Relaxed structures: Pm-3n V3Sb(110) on Pm-3m SmRh(110)

3 cells of V3Sb(110) on 6 of SmRh(110), with [1-1-1] along [1-12]; the film is strained by +0.1% and +0.1% in the plane and +0.1% along its normal. The learned potential PET-MAD placed the film on the substrate, for up to three pairs of terminations. DFT then relaxed up to 6 Å on each side of the interface, with the rest of the substrate held and the rest of the film rigid, and the same atoms of each slab alone.

The interface (30 Rh, 24 Sb, 30 Sm and 72 V atoms), relaxed in r2SCAN+rVV10:
156
Lattice="6.9363 4.9047 0 -6.9363 9.8095 0 0 0 38.4" pbc="T T F"
Sm -3.466 4.905 7.093
Sm 0.002 4.905 7.093
Sm 3.47 4.905 7.093
Sm -6.934 9.809 7.093
Sm -3.466 9.809 7.093
Sm 0.002 9.809 7.093
Rh 1.737 2.445 7.33
Rh -1.731 7.35 7.33
Rh 1.737 7.35 7.33
Rh 5.206 7.35 7.33
Rh -1.731 12.255 7.33
Rh 1.737 12.255 7.33
Rh -1.734 4.902 9.407
Rh 1.734 4.902 9.407
Rh 5.202 4.902 9.407
Rh -5.202 9.807 9.407
Rh -1.734 9.807 9.407
Rh 1.734 9.807 9.407
Sm 0.004 2.451 9.493
Sm -3.464 7.356 9.493
Sm 0.004 7.356 9.493
Sm 3.472 7.356 9.493
Sm -3.464 12.261 9.493
Sm 0.004 12.261 9.493
Sm 0 0 11.838
Rh -1.734 2.452 11.838
Rh 1.734 2.452 11.838
Sm -3.468 4.905 11.838
Sm 0 4.905 11.838
Sm 3.468 4.905 11.838
Rh -5.202 7.357 11.838
Rh -1.734 7.357 11.838
Rh 1.734 7.357 11.838
Sm -3.468 9.809 11.838
Sm 0 9.809 11.838
Rh -1.734 12.262 11.838
Sm -3.468 7.34 14.146
Rh -5.33 9.784 14.12
Rh -1.576 9.837 14.1
Sm 3.457 2.494 14.219
Rh -1.704 4.876 14.207
Rh 1.698 4.912 14.227
Rh 1.715 9.794 14.218
Rh 5.189 4.891 14.301
Sm 3.482 7.356 14.283
Sm -0.007 12.261 14.327
Sm 0.021 2.439 14.389
Sm -0.032 7.34 14.392
Sm -3.392 9.79 16.147
Sm -3.422 5.202 16.52
Sm 3.283 4.745 16.63
Sm -0.129 4.849 16.788
Rh 1.808 7.354 16.762
Sm -0.041 14.678 16.848
Rh 5.006 7.389 16.943
Sm 0.166 9.799 16.854
Rh -1.508 12.18 17.044
Rh 1.653 12.358 16.985
Rh 2.728 2.038 17.921
Rh -2.42 7.635 17.896
V 0.304 2.371 18.612
V 0.054 7.31 18.555
V 2.909 8.424 18.657
V -4.592 9.04 18.677
V -2.068 10.406 18.69
V 4.634 5.999 18.771
V 0.184 12.187 19.311
V 2.444 11.256 19.417
V -2.109 13.104 19.393
V -2.135 5.647 19.512
V 2.515 3.966 19.587
V 0.242 4.81 19.688
V -0.088 0.333 20.141
V 2.206 6.818 20.079
V 0.489 9.308 20.121
V -1.8 2.764 20.167
V -2.435 8.546 20.257
V -4.106 10.879 20.273
Sb -0.378 6.926 21.21
Sb -5.051 8.458 21.205
Sb 3.073 9.256 21.198
Sb -1.488 10.974 21.195
Sb 0.773 2.69 21.251
Sb 4.249 5.245 21.26
V 3.392 2.766 22.027
V -1.225 4.423 22.038
V 1.61 5.194 22.038
V -2.996 6.837 21.996
V 1.072 10.909 22.016
V -0.668 13.414 22.038
V -0.958 1.525 22.937
V 3.668 7.271 22.948
V 1.356 8.088 22.919
V -0.962 8.913 22.919
V -3.267 9.712 22.878
V -5.574 10.505 22.936
V 1.074 3.603 23.778
V 3.954 4.378 23.788
V -3.553 5.225 23.763
V -0.674 6.015 23.763
V -5.299 7.65 23.762
V -1.24 11.768 23.761
Sb -1.534 3.58 24.627
Sb 1.934 6.032 24.627
Sb -2.69 7.667 24.627
Sb 0.778 10.119 24.627
Sb -3.846 11.754 24.627
Sb -0.378 14.207 24.627
V 0.489 1.945 25.493
V 4.535 6.032 25.493
V -0.089 7.667 25.493
V 2.801 8.484 25.493
V -4.713 9.302 25.493
V -1.823 10.119 25.493
V 2.512 3.988 26.36
V 0.2 4.806 26.36
V -2.112 5.623 26.36
V -4.424 6.441 26.36
V 0.2 12.163 26.36
V -2.112 12.98 26.36
V -0.085 0.32 27.228
V -1.826 2.753 27.228
V 2.227 6.86 27.228
V -2.397 8.495 27.228
V 0.486 9.293 27.228
V -4.138 10.928 27.228
Sb 0.779 2.763 28.063
Sb 4.245 5.213 28.062
Sb -0.379 6.848 28.062
Sb -5.003 8.483 28.062
Sb 3.091 9.303 28.063
Sb -1.533 10.937 28.063
V 3.395 2.81 28.976
V -1.229 4.445 28.976
V 1.627 5.169 28.977
V -2.997 6.804 28.977
V 1.083 10.985 28.976
V -0.685 13.344 28.977
V -0.956 1.534 29.757
V 3.671 7.258 29.756
V 1.356 8.074 29.757
V -0.954 8.893 29.756
V -3.268 9.709 29.757
V -5.578 10.527 29.756
V 1.054 3.543 30.64
V 3.971 4.436 30.638
V -3.57 5.178 30.64
V -0.653 6.071 30.638
V -5.277 7.706 30.638
V -1.258 11.718 30.64
Sb -1.536 3.566 31.546
Sb 1.941 6.042 31.549
Sb -2.683 7.677 31.549
Sb 0.776 10.106 31.546
Sb -3.849 11.741 31.546
Sb -0.371 14.217 31.549

The strained slab of Pm-3n V3Sb(110) alone (24 Sb and 72 V atoms), relaxed in r2SCAN+rVV10:
96
Lattice="6.9363 4.9047 0 -6.9363 9.8095 0 0 0 25.92" pbc="T T F"
V 0.538 2.051 6.52
V 4.558 5.882 6.515
V -0.124 7.541 6.523
V 2.896 8.559 6.525
V -4.823 9.18 6.519
V -1.867 10.227 6.521
V 2.513 3.96 7.401
V 0.21 4.784 7.402
V -2.115 5.603 7.403
V -4.424 6.425 7.406
V 0.219 12.156 7.399
V -2.116 12.969 7.388
V -0.072 0.33 7.861
V -1.841 2.71 7.867
V 2.223 6.884 7.867
V -2.365 8.504 7.872
V 0.486 9.231 7.867
V -4.137 10.879 7.87
Sb 0.764 2.692 9.06
Sb 4.261 5.248 9.055
Sb -0.359 6.872 9.064
Sb -4.974 8.518 9.061
Sb 3.077 9.24 9.065
Sb -1.537 10.878 9.052
V 3.39 2.774 9.848
V 1.638 5.164 9.846
V -2.985 6.803 9.849
V 1.084 10.951 9.841
V -1.23 4.405 9.851
V -0.669 13.346 9.851
V -0.952 1.517 10.758
V 3.672 7.239 10.758
V 1.361 8.059 10.756
V -0.951 8.88 10.752
V -3.26 9.696 10.755
V -5.575 10.512 10.758
V 1.082 3.592 11.595
V 3.952 4.35 11.593
V -3.539 5.228 11.598
V -0.674 5.984 11.597
V -5.296 7.623 11.597
V -1.228 11.77 11.59
Sb -1.529 3.563 12.449
Sb 1.94 6.016 12.449
Sb -2.685 7.65 12.449
Sb 0.783 10.103 12.449
Sb -3.841 11.738 12.449
Sb -0.372 14.19 12.449
V 0.495 1.928 13.315
V 4.541 6.016 13.315
V -0.083 7.65 13.315
V 2.807 8.468 13.315
V -4.708 9.285 13.315
V -1.818 10.103 13.315
V 2.518 3.972 14.182
V 0.206 4.789 14.182
V -2.107 5.607 14.182
V -4.419 6.424 14.182
V 0.206 12.146 14.182
V -2.107 12.964 14.182
V -0.08 0.304 15.05
V -1.821 2.737 15.05
V 2.232 6.843 15.05
V -2.392 8.478 15.05
V 0.491 9.276 15.05
V -4.133 10.911 15.05
Sb 0.784 2.746 15.885
Sb 4.251 5.197 15.884
Sb -0.374 6.831 15.884
Sb -4.998 8.466 15.884
Sb 3.096 9.286 15.885
Sb -1.528 10.921 15.885
V 3.4 2.794 16.798
V -1.224 4.429 16.798
V 1.632 5.153 16.799
V -2.992 6.788 16.799
V 1.088 10.968 16.798
V -0.68 13.327 16.799
V -0.951 1.518 17.579
V 3.676 7.241 17.578
V 1.361 8.057 17.579
V -0.948 8.876 17.578
V -3.263 9.692 17.579
V -5.573 10.511 17.578
V 1.059 3.527 18.462
V 3.977 4.42 18.46
V -3.565 5.162 18.462
V -0.648 6.054 18.46
V -5.272 7.689 18.46
V -1.253 11.701 18.462
Sb -1.531 3.55 19.368
Sb 1.947 6.026 19.372
Sb -2.677 7.661 19.372
Sb 0.781 10.089 19.368
Sb -3.843 11.724 19.368
Sb -0.365 14.201 19.372

The interface (30 Rh, 24 Sb, 30 Sm and 72 V atoms), relaxed in r2SCAN+rVV10:
156
Lattice="6.9363 4.9047 0 -6.9363 9.8095 0 0 0 38.4" pbc="T T F"
Sm -3.466 4.905 6.767
Sm 0.002 4.905 6.767
Sm 3.47 4.905 6.767
Sm -6.934 9.809 6.767
Sm -3.466 9.809 6.767
Sm 0.002 9.809 6.767
Rh 1.737 2.445 7.004
Rh -1.731 7.35 7.004
Rh 1.737 7.35 7.004
Rh 5.206 7.35 7.004
Rh -1.731 12.255 7.004
Rh 1.737 12.255 7.004
Rh -1.734 4.902 9.081
Rh 1.734 4.902 9.081
Rh 5.202 4.902 9.081
Rh -5.202 9.807 9.081
Rh -1.734 9.807 9.081
Rh 1.734 9.807 9.081
Sm 0.004 2.451 9.167
Sm -3.464 7.356 9.167
Sm 0.004 7.356 9.167
Sm 3.472 7.356 9.167
Sm -3.464 12.261 9.167
Sm 0.004 12.261 9.167
Sm 0 0 11.512
Rh -1.734 2.452 11.512
Rh 1.734 2.452 11.512
Sm -3.468 4.905 11.512
Sm 0 4.905 11.512
Sm 3.468 4.905 11.512
Rh -5.202 7.357 11.512
Rh -1.734 7.357 11.512
Rh 1.734 7.357 11.512
Sm -3.468 9.809 11.512
Sm 0 9.809 11.512
Rh -1.734 12.262 11.512
Sm -3.395 7.315 13.695
Rh -5.284 9.861 13.731
Rh 5.131 4.919 13.85
Rh -1.622 9.803 13.916
Rh 1.761 9.819 13.893
Sm 0.054 12.221 13.888
Rh -1.75 4.856 13.996
Rh 1.743 4.888 14.032
Sm -0.024 7.279 14.022
Sm 3.536 2.515 14.106
Sm 0.034 2.601 14.11
Sm 3.473 7.374 14.082
Sm -3.685 9.447 15.965
Sm -0.08 14.589 16.046
Rh 1.604 6.927 16.299
Sm -3.471 5.667 16.383
Sm 0.296 10.016 16.39
Rh 4.882 7.521 16.643
Rh -1.478 7.743 16.71
Sm 3.502 4.792 16.816
Sm -0.306 5.083 16.905
Rh -1.373 12.417 17.318
Rh -4.031 11.854 17.507
Sb 0.324 2.097 17.996
Rh 1.433 12.61 18.026
Sb 2.626 8.354 18.143
Sb -2.043 10.012 18.34
V -0.063 8.068 18.807
V -2.88 7.392 18.896
V -4.832 9.876 18.933
V 4.712 6.853 18.963
V -0.736 13.997 18.967
V 1.667 5.935 19.059
V 2.053 10.513 19.72
V -0.235 11.42 19.741
V 1.999 3.184 19.842
V -2.663 12.265 19.764
V -2.59 4.694 19.87
V -0.289 3.887 19.969
V 3.995 5.122 20.498
V -0.591 6.695 20.473
V -0.005 1.023 20.586
V 2.301 7.512 20.643
V -5.229 8.382 20.657
V -2.435 9.115 20.709
Sb 0.25 9.204 21.402
Sb -3.198 6.721 21.545
Sb -4.346 10.872 21.49
Sb 1.43 5.149 21.601
Sb 4.875 7.518 21.56
Sb -0.904 13.339 21.564
V 1.111 11.645 22.349
V 0.558 2.671 22.36
V 3.439 3.501 22.361
V -1.194 5.073 22.367
V 2.849 9.202 22.356
V -1.74 10.846 22.357
V 0.835 7.209 23.249
V -1.458 8.005 23.232
V -3.778 8.806 23.23
V -6.083 9.628 23.249
V 5.474 5.532 23.281
V 3.152 6.356 23.275
V -1.76 3.487 24.1
V 1.13 4.305 24.1
V -3.494 5.94 24.1
V 0.552 10.027 24.1
V -4.072 11.662 24.1
V -1.182 12.479 24.1
Sb 0.263 1.853 24.967
Sb 3.731 4.305 24.967
Sb -0.893 5.94 24.967
Sb 2.575 8.392 24.967
Sb -2.049 10.027 24.967
Sb 1.419 12.479 24.967
V 1.708 5.94 25.833
V 4.598 6.757 25.833
V -2.916 7.575 25.833
V -0.026 8.392 25.833
V -4.65 10.027 25.833
V -0.604 14.114 25.833
V 2.003 3.072 26.665
V -0.32 3.895 26.665
V -2.622 4.707 26.665
V 1.992 10.435 26.665
V -0.309 11.247 26.665
V -2.632 12.069 26.665
V -0.028 1.027 27.588
V 4.031 5.144 27.556
V -0.594 6.779 27.556
V 2.284 7.566 27.588
V -5.218 8.413 27.556
V -2.34 9.201 27.588
Sb 1.41 5.091 28.37
Sb -3.214 6.726 28.37
Sb 4.896 7.596 28.379
Sb 0.272 9.231 28.379
Sb -4.352 10.866 28.379
Sb -0.902 13.265 28.37
V 3.425 3.44 29.358
V -1.199 5.075 29.358
V 1.113 11.615 29.358
V 0.561 2.695 29.468
V 2.873 9.235 29.468
V -1.751 10.87 29.468
V 5.456 5.523 30.044
V 3.16 6.336 30.046
V 0.832 7.158 30.044
V -1.464 7.971 30.046
V -3.793 8.793 30.044
V -6.088 9.605 30.046
V -1.753 3.506 30.894
V 1.178 4.44 30.941
V -3.447 6.075 30.941
V 0.559 10.046 30.894
V -4.065 11.681 30.894
V -1.135 12.615 30.941
Sb 3.75 4.35 31.947
Sb -0.874 5.985 31.947
Sb 1.438 12.525 31.947

The strained slab of Pm-3n V3Sb(110) alone (24 Sb and 72 V atoms), relaxed in r2SCAN+rVV10:
96
Lattice="6.9363 4.9047 0 -6.9363 9.8095 0 0 0 28" pbc="T T F"
Sb 0.121 2.022 7.018
Sb 2.454 8.604 6.994
Sb -2.169 10.212 7.013
V 5.877 4.491 8.041
V 1.329 6.153 8.017
V 4.501 7.124 7.995
V -2.871 7.621 8.042
V -0.081 8.747 7.996
V -4.71 10.389 8.007
V 1.929 3.129 8.903
V -0.432 3.959 8.927
V -2.71 4.777 8.9
V 1.854 10.495 8.944
V -0.402 11.283 8.92
V -2.758 12.148 8.932
V 3.981 5.22 9.495
V -0.693 6.87 9.472
V -5.29 8.493 9.536
V -0.146 1.045 9.591
V 2.162 7.6 9.565
V -2.49 9.228 9.587
Sb 1.339 5.215 10.556
Sb -3.293 6.833 10.577
Sb 4.766 7.606 10.592
Sb 0.132 9.228 10.603
Sb -4.486 10.881 10.601
Sb -0.97 13.373 10.57
V 0.445 2.767 11.396
V 3.334 3.532 11.38
V -1.285 5.155 11.389
V 2.756 9.297 11.4
V -1.857 10.934 11.402
V 1.024 11.703 11.369
V 5.359 5.591 12.285
V 3.047 6.404 12.296
V 0.735 7.221 12.292
V -1.58 8.039 12.302
V -3.891 8.855 12.282
V -6.204 9.672 12.29
V -1.868 3.544 13.133
V 1.022 4.362 13.133
V -3.602 5.997 13.133
V 0.444 10.084 13.133
V -4.18 11.719 13.133
V -1.29 12.536 13.133
Sb 0.155 1.909 14
Sb 3.624 4.362 14
Sb -1.001 5.997 14
Sb 2.468 8.449 14
Sb -2.157 10.084 14
Sb 1.311 12.536 14
V 1.6 5.997 14.866
V 4.49 6.814 14.866
V -3.024 7.631 14.866
V -0.134 8.449 14.866
V -4.758 10.084 14.866
V -0.712 14.171 14.866
V 1.895 3.129 15.698
V -0.427 3.952 15.698
V -2.729 4.764 15.698
V 1.885 10.491 15.698
V -0.417 11.303 15.698
V -2.74 12.126 15.698
V -0.136 1.083 16.621
V 3.923 5.2 16.589
V -0.701 6.835 16.589
V 2.177 7.623 16.621
V -5.325 8.47 16.589
V -2.448 9.258 16.621
Sb 1.303 5.147 17.403
Sb -3.322 6.782 17.403
Sb 4.788 7.653 17.412
Sb 0.164 9.288 17.412
Sb -4.46 10.922 17.412
Sb -1.01 13.322 17.403
V 3.318 3.497 18.391
V -1.307 5.132 18.391
V 1.006 11.672 18.391
V 0.453 2.752 18.501
V 2.765 9.292 18.501
V -1.859 10.927 18.501
V 5.348 5.58 19.077
V 3.053 6.392 19.079
V 0.724 7.215 19.077
V -1.571 8.027 19.079
V -3.9 8.85 19.077
V -6.196 9.662 19.079
V -1.861 3.563 19.927
V 0.452 10.103 19.927
V -4.173 11.738 19.927
V 1.07 4.497 19.974
V -3.555 6.132 19.974
V -1.242 12.672 19.974
Sb 3.643 4.407 20.98
Sb -0.982 6.042 20.98
Sb 1.33 12.582 20.98
